Relaxed structures from a DFT study of randomly placed Al atoms on Ir sites in Ir (Fm-3m); 2.9 per 100 lattice sites

They can include metastable forms, forms that only their symmetry keeps from distorting, and reference structures, such as a clean host or a free molecule. Many lattices were held, and may come from another functional. Learned potentials proposed many of the starting structures, and made any amorphous part.

A periodic cell (6 Al and 202 Ir atoms), relaxed in PBEsol with the lattice free:
208
Lattice="3.8354 -9.5843 9.5847 3.8311 -7.6696 -11.502 13.4102 5.7484 0.0032" pbc="T T T"
Ir 5.778 -7.685 -9.604
Ir 7.649 -5.759 -9.565
Ir 11.502 -5.752 -9.591
Ir 9.583 -3.837 -9.581
Ir 13.405 -3.838 -9.586
Ir 17.258 -3.844 -9.582
Ir 15.331 -1.934 -9.579
Ir 5.743 -9.588 -7.665
Ir 9.575 -9.59 -7.666
Ir 3.829 -7.667 -7.657
Ir 7.668 -7.674 -7.674
Ir 11.499 -7.669 -7.668
Ir 5.761 -5.759 -7.682
Ir 9.584 -5.755 -7.673
Ir 13.414 -5.753 -7.673
Ir 17.243 -5.763 -7.672
Ir 15.34 -3.859 -7.694
Ir 7.665 -3.826 -7.656
Ir 11.498 -3.832 -7.668
Ir 13.417 -1.924 -7.661
Ir 15.321 -0.006 -7.655
Ir 9.576 -11.503 -5.754
Ir 7.666 -9.582 -5.762
Ir 5.743 -7.673 -5.756
Ir 9.579 -7.669 -5.752
Ir 13.406 -7.668 -5.758
Ir 17.244 -7.671 -5.755
Ir 3.834 -5.757 -5.755
Ir 15.327 -5.752 -5.759
Ir 9.584 -3.835 -5.751
Ir 13.417 -3.833 -5.757
Ir 7.67 -1.931 -5.771
Ir 5.754 -11.508 -5.749
Ir 11.504 -9.585 -5.746
Ir 11.489 -5.75 -5.742
Ir 7.659 -5.747 -5.742
Ir 1.918 -3.838 -5.744
Ir 5.739 -3.835 -5.746
Ir 17.235 -3.836 -5.745
Ir 11.498 -1.917 -5.747
Ir 15.331 -1.905 -5.737
Ir 13.412 -0.001 -5.742
Ir 9.582 -13.422 -3.834
Ir 7.651 -11.495 -3.845
Ir 11.491 -11.5 -3.831
Ir 15.328 -11.506 -3.836
Ir 5.753 -9.595 -3.837
Ir 9.587 -9.594 -3.838
Ir 13.405 -9.59 -3.838
Ir 17.244 -9.59 -3.83
Ir 3.834 -7.658 -3.824
Ir 7.665 -7.672 -3.839
Ir 11.497 -7.67 -3.828
Ir 15.324 -7.672 -3.84
Ir 19.16 -7.682 -3.829
Ir 17.243 -5.758 -3.834
Ir 5.738 -5.745 -3.835
Ir 9.596 -5.746 -3.838
Ir 13.414 -5.748 -3.838
Ir 3.825 -3.841 -3.831
Ir 7.657 -3.839 -3.836
Ir 11.488 -3.836 -3.828
Ir 15.334 -3.825 -3.84
Ir 5.754 -1.918 -3.837
Ir 9.57 -1.917 -3.827
Ir 13.42 -1.917 -3.836
Ir 7.658 -0.002 -3.842
Ir 11.497 -0.007 -3.826
Al 15.327 -0.008 -3.841
Ir 13.413 1.909 -3.829
Ir 9.58 -15.33 -1.918
Ir 7.663 -13.409 -1.917
Ir 11.502 -13.428 -1.917
Ir 15.334 -13.409 -1.921
Ir 5.753 -11.513 -1.916
Ir 9.577 -11.506 -1.917
Ir 13.41 -11.509 -1.918
Ir 17.243 -11.516 -1.914
Ir 7.667 -9.587 -1.916
Ir 11.496 -9.582 -1.91
Ir 15.327 -9.586 -1.919
Ir 19.163 -9.595 -1.911
Ir 5.752 -7.67 -1.918
Ir 9.574 -7.662 -1.917
Ir 13.411 -7.668 -1.914
Ir 17.243 -7.675 -1.913
Ir 7.666 -5.759 -1.919
Ir 11.497 -5.755 -1.914
Ir 15.328 -5.75 -1.918
Ir 3.826 -5.75 -1.931
Ir 1.918 -3.837 -1.914
Ir 5.741 -3.828 -1.913
Ir 9.573 -3.83 -1.915
Ir 13.412 -3.831 -1.918
Ir 17.247 -3.837 -1.914
Al 3.848 -1.94 -1.94
Ir 7.652 -1.905 -1.916
Ir 11.507 -1.928 -1.921
Ir 15.323 -1.915 -1.915
Ir 5.734 -0.009 -1.913
Ir 9.572 -0.003 -1.912
Ir 13.407 -0.008 -1.916
Ir 11.489 1.915 -1.909
Ir 13.419 3.825 -1.911
Ir 7.667 -15.337 0.002
Ir 9.58 -13.42 0.003
Ir 7.665 -11.501 0.003
Ir 11.497 -11.506 -0.001
Ir 15.322 -11.486 0.011
Ir 5.749 -9.59 0.002
Ir 9.582 -9.588 0.001
Ir 13.419 -9.59 0.008
Ir 17.25 -9.591 0.006
Ir 3.838 -7.665 -0.004
Ir 7.669 -7.677 -0.002
Ir 11.495 -7.667 0.001
Ir 15.327 -7.668 -0.001
Ir 19.163 -7.679 0.013
Ir 13.414 -5.751 0.003
Ir 17.247 -5.759 -0.001
Ir 5.758 -5.748 0.009
Ir 9.578 -5.742 0.001
Ir 3.828 -3.851 -0.004
Ir 7.66 -3.833 0.001
Ir 11.492 -3.832 0.001
Ir 15.328 -3.846 0.007
Ir 1.96 -1.894 -0.002
Ir 5.712 -1.893 0.003
Ir 9.567 -1.911 0.002
Ir 13.411 -1.924 0.002
Ir 0.024 -0.005 0.001
Ir 7.64 0.001 0.003
Ir 11.487 0.007 0.016
Ir 15.317 -0.002 -0.005
Al 3.84 0.067 0.002
Ir 5.757 1.931 0.008
Ir 9.573 1.918 0.002
Ir 13.402 1.911 0.009
Ir 11.507 3.835 0.002
Ir 7.668 -13.423 1.922
Ir 5.747 -11.494 1.914
Ir 9.576 -11.503 1.922
Ir 13.408 -11.501 1.926
Ir 7.668 -9.587 1.92
Ir 11.494 -9.578 1.92
Ir 15.318 -9.59 1.911
Ir 5.756 -7.67 1.923
Ir 9.577 -7.66 1.92
Ir 13.413 -7.666 1.923
Ir 17.237 -7.673 1.927
Ir 3.83 -5.75 1.918
Ir 7.665 -5.764 1.915
Ir 11.499 -5.752 1.92
Ir 15.336 -5.749 1.92
Ir 1.91 -3.832 1.907
Ir 5.745 -3.824 1.912
Ir 9.579 -3.832 1.917
Ir 13.414 -3.835 1.921
Ir 17.24 -3.827 1.918
Al 3.835 -1.955 1.939
Ir 7.642 -1.932 1.928
Ir 11.5 -1.91 1.923
Ir 15.33 -1.928 1.917
Ir 5.741 -0.005 1.908
Ir 9.582 0.001 1.912
Ir 13.402 -0.003 1.918
Al 11.478 1.922 1.909
Ir 7.666 -11.503 3.845
Ir 5.747 -9.589 3.838
Ir 9.583 -9.583 3.84
Ir 13.413 -9.583 3.845
Ir 3.836 -7.661 3.83
Ir 7.661 -7.664 3.827
Ir 11.497 -7.666 3.844
Ir 15.334 -7.673 3.828
Ir 13.414 -5.753 3.84
Ir 17.242 -5.759 3.83
Ir 5.744 -5.746 3.835
Ir 9.584 -5.748 3.835
Ir 3.826 -3.837 3.832
Ir 7.664 -3.841 3.839
Ir 11.497 -3.826 3.831
Ir 15.333 -3.838 3.844
Ir 9.569 -1.916 3.83
Ir 13.412 -1.917 3.837
Ir 11.493 0.002 3.835
Ir 15.326 -0.004 3.84
Ir 7.665 -5.745 5.743
Ir 17.249 -3.837 5.746
Ir 5.754 -11.518 5.755
Ir 7.67 -9.587 5.753
Ir 5.757 -7.675 5.757
Ir 9.585 -7.669 5.759
Ir 13.412 -7.669 5.764
Ir 3.838 -5.763 5.76
Ir 11.499 -5.761 5.76
Ir 15.332 -5.743 5.769
Ir 9.583 -3.84 5.752
Ir 13.42 -3.846 5.752
Ir 11.495 -1.931 5.756
Ir 15.326 -1.92 5.754
Ir 5.768 -9.595 7.674
Ir 3.832 -7.664 7.667
Ir 7.679 -7.679 7.67
Al 11.496 -7.686 7.685
Ir 9.584 -5.762 7.668
Ir 13.406 -5.753 7.672
Ir 15.345 -3.818 7.666

A periodic cell (6 Al and 202 Ir atoms), relaxed in PBEsol with the lattice free:
208
Lattice="3.8297 -7.6657 -11.4989 -11.4959 3.8332 -7.6686 7.6626 11.4993 -3.8324" pbc="T T T"
Ir -1.921 3.842 -21.087
Ir 0 5.748 -21.08
Ir -5.758 -1.911 -19.171
Ir -3.829 -0.001 -19.165
Ir -1.917 1.922 -19.164
Ir -3.834 3.833 -19.165
Ir -0.002 3.829 -19.175
Ir -1.918 5.749 -19.171
Ir -0.006 7.672 -19.163
Ir 1.902 5.755 -19.149
Ir -5.75 -3.834 -17.253
Ir -7.67 -1.919 -17.251
Ir -3.823 1.914 -17.254
Ir -0.007 1.917 -17.258
Ir -0.002 5.751 -17.255
Ir -1.928 7.666 -17.254
Ir -3.836 -1.92 -17.244
Ir -5.75 0.002 -17.25
Ir -1.918 -0.01 -17.237
Ir 3.832 1.914 -17.25
Ir -1.914 3.843 -17.246
Ir 1.912 3.831 -17.25
Ir 5.74 3.834 -17.248
Ir -3.839 5.744 -17.249
Ir 3.832 5.756 -17.247
Ir 1.912 7.672 -17.243
Ir -0.005 9.583 -17.248
Ir -3.833 -3.836 -15.334
Ir -0.01 -3.83 -15.324
Ir -5.749 -1.915 -15.332
Ir -1.924 -1.91 -15.319
Ir 1.913 -1.922 -15.335
Ir -7.673 0.001 -15.345
Ir -3.829 0.002 -15.333
Ir 0.006 0 -15.342
Ir 3.829 -0.005 -15.332
Ir -5.746 1.91 -15.333
Ir -1.917 1.922 -15.327
Ir 1.912 1.92 -15.333
Ir 5.744 1.917 -15.33
Ir -3.838 3.841 -15.347
Ir -0.002 3.831 -15.332
Ir 3.83 3.834 -15.332
Ir 7.668 3.825 -15.331
Ir 1.914 5.744 -15.339
Ir 5.749 5.75 -15.334
Ir -1.906 5.752 -15.336
Ir -3.833 7.668 -15.333
Ir -0.004 7.659 -15.324
Ir 3.814 7.677 -15.322
Ir -1.911 9.584 -15.323
Ir 1.916 9.579 -15.347
Ir -0.009 -5.75 -13.409
Ir -1.916 -3.832 -13.425
Ir 1.918 -3.831 -13.418
Ir -3.84 -1.906 -13.402
Ir -0.002 -1.919 -13.415
Ir 3.831 -1.91 -13.411
Ir -9.575 0.004 -13.415
Ir -5.75 0.015 -13.427
Ir -1.922 -0.01 -13.416
Ir 1.907 0.001 -13.415
Ir 5.747 0.003 -13.412
Ir -7.655 1.915 -13.418
Ir -3.827 1.92 -13.415
Ir -0.008 1.92 -13.409
Ir 3.829 1.92 -13.416
Ir 7.658 1.916 -13.409
Ir -5.748 3.832 -13.42
Ir -1.925 3.825 -13.428
Ir 1.915 3.842 -13.417
Ir 5.755 3.825 -13.413
Ir 9.576 3.835 -13.416
Ir 7.657 5.749 -13.413
Ir -3.829 5.752 -13.414
Ir 0.006 5.76 -13.415
Ir 3.826 5.758 -13.422
Ir -5.749 7.66 -13.417
Ir -1.909 7.668 -13.404
Al 1.894 7.666 -13.395
Ir 5.729 7.665 -13.416
Ir -3.83 9.583 -13.419
Ir 0.005 9.584 -13.431
Ir -1.916 11.512 -13.429
Ir 1.906 -5.743 -11.502
Ir 0 -3.833 -11.492
Ir 3.837 -3.839 -11.504
Ir -1.929 -1.913 -11.495
Ir 1.911 -1.919 -11.5
Ir 5.749 -1.917 -11.498
Ir -7.657 -0.001 -11.499
Al -3.83 0.003 -11.504
Ir -0.01 0.002 -11.498
Ir 3.83 -0.007 -11.506
Ir -9.58 1.935 -11.516
Ir -5.735 1.902 -11.488
Ir -1.918 1.912 -11.506
Ir 1.912 1.917 -11.495
Ir 5.737 1.918 -11.493
Ir -7.666 3.847 -11.503
Ir -3.836 3.827 -11.497
Ir 0.009 3.846 -11.495
Ir 3.826 3.843 -11.503
Ir 7.667 3.833 -11.488
Ir -5.751 5.748 -11.51
Ir -1.917 5.747 -11.504
Ir 1.908 5.738 -11.498
Ir 5.744 5.746 -11.501
Ir 9.57 5.754 -11.5
Ir -3.803 7.683 -11.489
Ir -0.02 7.673 -11.479
Ir 3.817 7.661 -11.497
Ir 7.647 7.676 -11.501
Ir -5.727 9.582 -11.495
Al -1.9 9.632 -11.536
Ir 1.894 9.591 -11.511
Ir -3.828 11.508 -11.511
Ir -0.001 11.5 -11.499
Ir -1.908 13.408 -11.498
Ir 1.923 -3.834 -9.577
Ir -3.835 -1.912 -9.583
Ir -0.006 -1.925 -9.592
Ir 3.829 -1.913 -9.582
Ir -5.752 -0.017 -9.593
Ir -1.924 0.001 -9.584
Ir 1.911 -0.003 -9.581
Ir 5.742 -0.001 -9.583
Ir -7.654 1.922 -9.59
Ir -3.833 1.918 -9.587
Ir -0.015 1.914 -9.572
Ir 3.832 1.916 -9.592
Ir -9.579 3.833 -9.588
Ir -5.749 3.818 -9.576
Ir -1.92 3.844 -9.582
Ir 1.926 3.816 -9.567
Ir 5.743 3.833 -9.585
Ir -7.653 5.749 -9.576
Ir -3.828 5.744 -9.579
Ir -0.004 5.753 -9.581
Ir 3.832 5.752 -9.582
Ir 7.661 5.751 -9.58
Al -1.909 7.636 -9.565
Ir -5.729 7.664 -9.588
Ir 1.905 7.677 -9.593
Ir 5.749 7.673 -9.577
Ir -7.657 9.583 -9.586
Ir -3.81 9.571 -9.597
Ir -0.02 9.575 -9.586
Ir 3.813 9.58 -9.588
Ir -1.911 11.488 -9.589
Ir 1.914 11.511 -9.58
Ir -0.001 13.424 -9.573
Ir -1.916 -1.917 -7.668
Ir 1.913 -1.912 -7.67
Ir -3.841 0 -7.679
Ir -0.001 0.009 -7.655
Ir 3.831 -0.001 -7.666
Al -5.762 1.902 -7.668
Ir -1.927 1.919 -7.663
Ir 1.914 1.919 -7.665
Ir 5.742 1.918 -7.668
Ir -7.664 3.825 -7.666
Ir -3.836 3.832 -7.662
Ir -0.006 3.825 -7.66
Ir 3.836 3.835 -7.657
Ir -5.753 5.741 -7.675
Ir 1.911 5.744 -7.668
Ir 5.743 5.749 -7.672
Ir -1.912 5.751 -7.664
Ir -3.831 7.665 -7.67
Ir -0.013 7.654 -7.667
Ir 3.827 7.663 -7.669
Ir 7.653 7.669 -7.672
Ir -1.916 9.593 -7.667
Ir 1.91 9.571 -7.655
Ir 5.746 9.588 -7.665
Ir -0.004 11.497 -7.672
Ir 3.837 11.499 -7.666
Ir -1.921 -0.001 -5.753
Ir 1.902 0.004 -5.754
Ir -3.83 1.913 -5.753
Ir 3.82 1.918 -5.755
Ir -5.745 3.829 -5.757
Ir -3.84 5.746 -5.759
Ir -1.924 7.663 -5.751
Ir 3.828 9.587 -5.756
Ir 5.747 11.501 -5.755
Ir 0.006 -1.906 -5.746
Al 0.004 1.916 -5.748
Ir -1.916 3.822 -5.738
Ir 1.91 3.834 -5.749
Ir 0.002 5.739 -5.749
Ir 3.843 5.756 -5.746
Ir 1.921 7.665 -5.748
Ir 5.746 7.659 -5.747
Ir 7.669 9.572 -5.745
Ir -0.005 0.01 -3.836
Ir -5.743 1.907 -3.848
Ir -1.906 1.922 -3.839
Ir 1.924 1.913 -3.835
Ir 0.006 3.83 -3.832
Ir 3.836 3.837 -3.833
Ir 1.919 5.748 -3.832
Ir 3.829 7.668 -3.838
Ir 5.74 9.589 -3.836
Ir -0.008 1.918 -1.934
Ir 1.921 3.834 -1.918
Ir 0 0 -0.006

A periodic cell (6 Al and 202 Ir atoms), relaxed in PBEsol with the lattice free:
208
Lattice="-0.0002 11.4954 -7.6632 0.0001 -7.6644 -11.4958 -15.3411 0.0002 -0.0001" pbc="T T T"
Ir -3.83 3.829 -19.155
Ir -11.522 1.901 -17.244
Ir -7.656 1.932 -17.243
Ir -3.823 1.913 -17.242
Ir -0.017 1.933 -17.24
Ir -13.433 3.823 -17.249
Ir -9.587 3.827 -17.247
Ir -5.749 3.829 -17.247
Al -1.916 3.831 -17.242
Ir -15.338 0 -15.332
Ir -11.506 -0.007 -15.326
Ir -7.675 -0.005 -15.321
Ir -3.834 -0.002 -15.326
Ir -13.427 1.919 -15.328
Ir -9.588 1.911 -15.337
Ir -5.751 1.921 -15.324
Ir -1.919 1.92 -15.328
Ir -11.5 3.838 -15.324
Ir -7.667 3.835 -15.324
Ir -3.838 3.836 -15.328
Ir -0.008 3.843 -15.332
Ir -13.437 5.742 -15.334
Ir -9.588 5.749 -15.323
Ir -1.917 5.74 -15.331
Ir -5.742 5.753 -15.341
Ir -13.428 -3.833 -13.414
Ir -9.589 -3.838 -13.417
Ir -5.751 -3.843 -13.412
Ir -1.916 -3.826 -13.423
Ir -11.498 -1.917 -13.407
Ir -7.663 -1.909 -13.403
Ir -3.848 -1.919 -13.398
Ir -0.001 -1.915 -13.393
Ir -13.425 0.004 -13.423
Ir -9.593 0.004 -13.412
Ir -5.746 0.004 -13.415
Ir -1.919 -0.004 -13.409
Ir -11.506 1.926 -13.409
Ir -7.675 1.908 -13.408
Ir -3.833 1.918 -13.42
Ir 0 1.914 -13.423
Ir -13.42 3.827 -13.403
Ir -9.588 3.832 -13.404
Ir -5.762 3.828 -13.4
Ir -1.916 3.831 -13.417
Ir -11.512 5.753 -13.398
Ir -7.669 5.758 -13.42
Ir -3.831 5.753 -13.402
Ir 0.001 5.75 -13.412
Ir -7.665 -7.655 -11.491
Ir -0.005 -7.662 -11.495
Ir -13.424 -5.746 -11.493
Ir -9.582 -5.749 -11.492
Ir -5.751 -5.748 -11.495
Ir -1.921 -5.748 -11.488
Ir -11.504 -3.835 -11.499
Ir -7.672 -3.838 -11.481
Ir -3.834 -3.841 -11.496
Ir 0 -3.843 -11.492
Ir -13.429 -1.914 -11.508
Ir -9.595 -1.922 -11.496
Ir -5.754 -1.922 -11.501
Ir -1.904 -1.909 -11.515
Ir -15.334 0.011 -11.492
Ir -11.507 0.01 -11.492
Ir -7.671 0.006 -11.492
Ir -3.84 0.009 -11.494
Ir -13.434 1.906 -11.492
Ir -9.585 1.926 -11.495
Ir -5.746 1.912 -11.497
Ir -1.919 1.916 -11.496
Ir -15.34 3.828 -11.5
Ir -11.511 3.829 -11.501
Ir -7.672 3.836 -11.505
Ir -3.835 3.832 -11.499
Ir -13.405 5.75 -11.5
Ir -5.77 5.745 -11.486
Al -9.586 5.763 -11.514
Ir -1.92 5.753 -11.495
Ir -15.333 7.659 -11.494
Ir -11.51 7.659 -11.49
Ir -7.666 7.67 -11.497
Ir -3.84 7.663 -11.494
Al -7.671 -5.751 -9.577
Ir -3.846 -5.753 -9.574
Ir 0.001 -5.752 -9.579
Ir -11.502 -5.747 -9.576
Ir -13.409 -3.823 -9.582
Ir -9.582 -3.835 -9.577
Ir -5.761 -3.822 -9.579
Ir -1.924 -3.836 -9.583
Ir -11.509 -1.916 -9.576
Ir -7.662 -1.934 -9.583
Ir -3.834 -1.913 -9.583
Ir -0.002 -1.921 -9.58
Ir -13.418 -0.01 -9.578
Ir -9.58 -0.013 -9.572
Ir -5.757 -0.009 -9.572
Ir -1.927 -0.008 -9.58
Ir -11.506 1.908 -9.588
Ir -7.672 1.914 -9.577
Ir -3.834 1.912 -9.582
Ir 0 1.911 -9.579
Ir -13.42 3.834 -9.576
Ir -9.589 3.835 -9.588
Ir -5.756 3.834 -9.585
Ir -1.918 3.832 -9.58
Ir -11.501 5.741 -9.573
Ir -7.671 5.742 -9.59
Ir -3.837 5.743 -9.575
Ir -0.002 5.742 -9.591
Ir -13.423 7.662 -9.571
Ir -9.589 7.655 -9.585
Ir -5.751 7.665 -9.579
Ir -1.918 7.653 -9.583
Ir -11.496 9.582 -9.596
Ir -7.673 9.568 -9.591
Ir -3.842 9.583 -9.58
Ir -0.001 9.577 -9.582
Ir -11.497 -3.827 -7.662
Ir -7.669 -3.843 -7.653
Ir -3.845 -3.823 -7.667
Ir -0.003 -3.833 -7.666
Ir -13.415 -1.915 -7.658
Al -9.57 -1.931 -7.652
Al -5.77 -1.917 -7.66
Ir -1.925 -1.919 -7.658
Ir -11.501 -0.005 -7.664
Ir -7.667 0.004 -7.666
Ir -3.844 -0.008 -7.662
Ir 0 -0.003 -7.664
Ir -13.427 1.923 -7.666
Ir -9.597 1.909 -7.658
Ir -5.746 1.915 -7.669
Ir -1.913 1.921 -7.668
Ir -15.338 3.818 -7.663
Ir -11.5 3.822 -7.665
Ir -7.675 3.824 -7.664
Ir -3.841 3.819 -7.663
Ir -13.426 5.742 -7.653
Ir -9.593 5.75 -7.67
Ir -5.752 5.748 -7.657
Ir -1.915 5.747 -7.659
Ir -15.339 7.67 -7.664
Ir -11.502 7.662 -7.67
Ir -7.677 7.667 -7.673
Ir -3.834 7.668 -7.666
Ir -13.427 9.57 -7.668
Ir -9.588 9.584 -7.657
Ir -5.751 9.577 -7.666
Ir -1.918 9.577 -7.669
Ir -9.584 -3.825 -5.755
Ir -5.759 -3.831 -5.757
Ir -11.502 -1.921 -5.753
Ir -3.841 -1.915 -5.754
Ir -9.584 0.002 -5.754
Ir -5.762 0.001 -5.754
Ir -9.592 3.838 -5.75
Ir -15.324 5.756 -5.76
Al -11.504 5.753 -5.752
Ir -7.677 5.752 -5.753
Ir -3.842 5.75 -5.757
Ir -13.42 -3.832 -5.749
Ir -1.92 -3.823 -5.739
Ir -7.669 -1.913 -5.734
Ir 0 -1.916 -5.749
Ir -13.421 0.007 -5.749
Ir -1.916 0.009 -5.748
Ir -11.51 1.919 -5.741
Ir -7.663 1.905 -5.744
Ir -3.834 1.915 -5.743
Ir -0.009 1.909 -5.736
Ir -13.417 3.834 -5.745
Ir -5.757 3.828 -5.744
Ir -1.914 3.832 -5.746
Ir -13.4 7.653 -5.746
Ir -9.591 7.669 -5.745
Ir -5.765 7.661 -5.746
Ir -1.92 7.678 -5.746
Ir -13.441 -1.909 -3.83
Ir -9.598 -1.92 -3.835
Ir -5.732 -1.906 -3.832
Ir -1.912 -1.921 -3.829
Ir -15.338 -0.005 -3.828
Ir -11.513 -0.006 -3.827
Ir -7.665 -0.009 -3.831
Ir -3.837 -0.005 -3.834
Ir -13.416 1.92 -3.828
Ir -9.587 1.924 -3.823
Ir -5.754 1.923 -3.823
Ir -1.925 1.91 -3.822
Ir -15.335 3.838 -3.834
Ir -11.509 3.84 -3.836
Ir -7.677 3.837 -3.827
Ir -3.834 3.841 -3.836
Ir -13.421 5.745 -3.832
Ir -9.598 5.749 -3.838
Ir -5.755 5.748 -3.833
Ir -1.913 5.746 -3.832
Ir -13.422 0.001 -1.918
Ir -9.584 0.003 -1.906
Ir -5.761 0.008 -1.913
Ir -1.917 -0.002 -1.904
Ir -11.516 1.91 -1.915
Ir -7.674 1.918 -1.909
Ir -3.824 1.915 -1.921
Ir 0.001 1.917 -1.917
Ir -11.511 0.001 -0.004
